Relaxed structures: VCuBr2F

Hydrostatic pressure was applied to VCuBr2F. The atoms and the lattice relaxed at each pressure.

VCuBr2F (P2/m), spin-polarized, unstable to distortion according to a learned potential, relaxed in r2SCAN (VASP):
{"group": "P2/m", "cell": {"a": 4.023, "b": 3.646, "c": 7.16, "beta": 103.2}, "sites": [["Br", "2m", 0.3544, 0, 0.7168], ["Cu", "1h", 0.5, 0.5, 0.5], ["F", "1b", 0, 0.5, 0], ["V", "1e", 0.5, 0.5, 0]]}

VCuBr2F (P2/m), spin-polarized, unstable to distortion according to a learned potential, relaxed in PBEsol (GPAW):
{"group": "P2/m", "cell": {"a": 3.942, "b": 3.599, "c": 7.102, "beta": 103.27}, "sites": [["Br", "2m", 0.3591, 0, 0.7194], ["Cu", "1h", 0.5, 0.5, 0.5], ["F", "1b", 0, 0.5, 0], ["V", "1e", 0.5, 0.5, 0]]}

VCuBr2F (P2/m), spin-polarized, unstable to distortion according to a learned potential, relaxed in LDA (CP2K):
{"group": "P2/m", "cell": {"a": 3.851, "b": 3.575, "c": 7.012, "beta": 103.34}, "sites": [["Br", "2m", 0.3548, 0, 0.7199], ["Cu", "1h", 0.5, 0.5, 0.5], ["F", "1b", 0, 0.5, 0], ["V", "1e", 0.5, 0.5, 0]]}

VCuBr2F (P2/m), at 2.5 GPa, spin-polarized, relaxed in r2SCAN (VASP):
{"group": "P2/m", "cell": {"a": 3.982, "b": 3.58, "c": 7.044, "beta": 104.34}, "sites": [["Br", "2m", 0.3385, 0, 0.7143], ["Cu", "1h", 0.5, 0.5, 0.5], ["F", "1b", 0, 0.5, 0], ["V", "1e", 0.5, 0.5, 0]]}

VCuBr2F (P2/m), at 2.5 GPa, spin-polarized, relaxed in PBEsol (GPAW):
{"group": "P2/m", "cell": {"a": 3.909, "b": 3.525, "c": 7.002, "beta": 104.83}, "sites": [["Br", "2m", 0.3381, 0, 0.7159], ["Cu", "1h", 0.5, 0.5, 0.5], ["F", "1b", 0, 0.5, 0], ["V", "1e", 0.5, 0.5, 0]]}

VCuBr2F (P2/m), at 2.5 GPa, spin-polarized, relaxed in LDA (CP2K):
{"group": "P2/m", "cell": {"a": 3.824, "b": 3.514, "c": 6.918, "beta": 104.53}, "sites": [["Br", "2m", 0.3381, 0, 0.7172], ["Cu", "1h", 0.5, 0.5, 0.5], ["F", "1b", 0, 0.5, 0], ["V", "1e", 0.5, 0.5, 0]]}

VCuBr2F (P2/m), at 5 GPa, spin-polarized, relaxed in r2SCAN (VASP):
{"group": "P2/m", "cell": {"a": 3.948, "b": 3.525, "c": 6.958, "beta": 105.02}, "sites": [["Br", "2m", 0.3278, 0, 0.7129], ["Cu", "1h", 0.5, 0.5, 0.5], ["F", "1b", 0, 0.5, 0], ["V", "1e", 0.5, 0.5, 0]]}

VCuBr2F (P2/m), at 5 GPa, spin-polarized, relaxed in PBEsol (GPAW):
{"group": "P2/m", "cell": {"a": 3.88, "b": 3.45, "c": 6.959, "beta": 105.69}, "sites": [["Br", "2m", 0.3241, 0, 0.7138], ["Cu", "1h", 0.5, 0.5, 0.5], ["F", "1b", 0, 0.5, 0], ["V", "1e", 0.5, 0.5, 0]]}

VCuBr2F (P2/m), at 5 GPa, spin-polarized, relaxed in LDA (CP2K):
{"group": "P2/m", "cell": {"a": 3.801, "b": 3.458, "c": 6.855, "beta": 105.21}, "sites": [["Br", "2m", 0.3264, 0, 0.7156], ["Cu", "1h", 0.5, 0.5, 0.5], ["F", "1b", 0, 0.5, 0], ["V", "1e", 0.5, 0.5, 0]]}

VCuBr2F (P2/m), at 10 GPa, spin-polarized, relaxed in r2SCAN (VASP):
{"group": "P2/m", "cell": {"a": 3.891, "b": 3.429, "c": 6.844, "beta": 105.72}, "sites": [["Br", "2m", 0.3124, 0, 0.7114], ["Cu", "1h", 0.5, 0.5, 0.5], ["F", "1b", 0, 0.5, 0], ["V", "1e", 0.5, 0.5, 0]]}

VCuBr2F (P2/m), at 10 GPa, spin-polarized, relaxed in PBEsol (GPAW):
{"group": "P2/m", "cell": {"a": 3.824, "b": 3.305, "c": 6.88, "beta": 105.01}, "sites": [["Br", "2m", 0.408, 0, 0.712], ["Cu", "1f", 0, 0.5, 0.5], ["F", "1b", 0, 0.5, 0], ["V", "1e", 0.5, 0.5, 0]]}
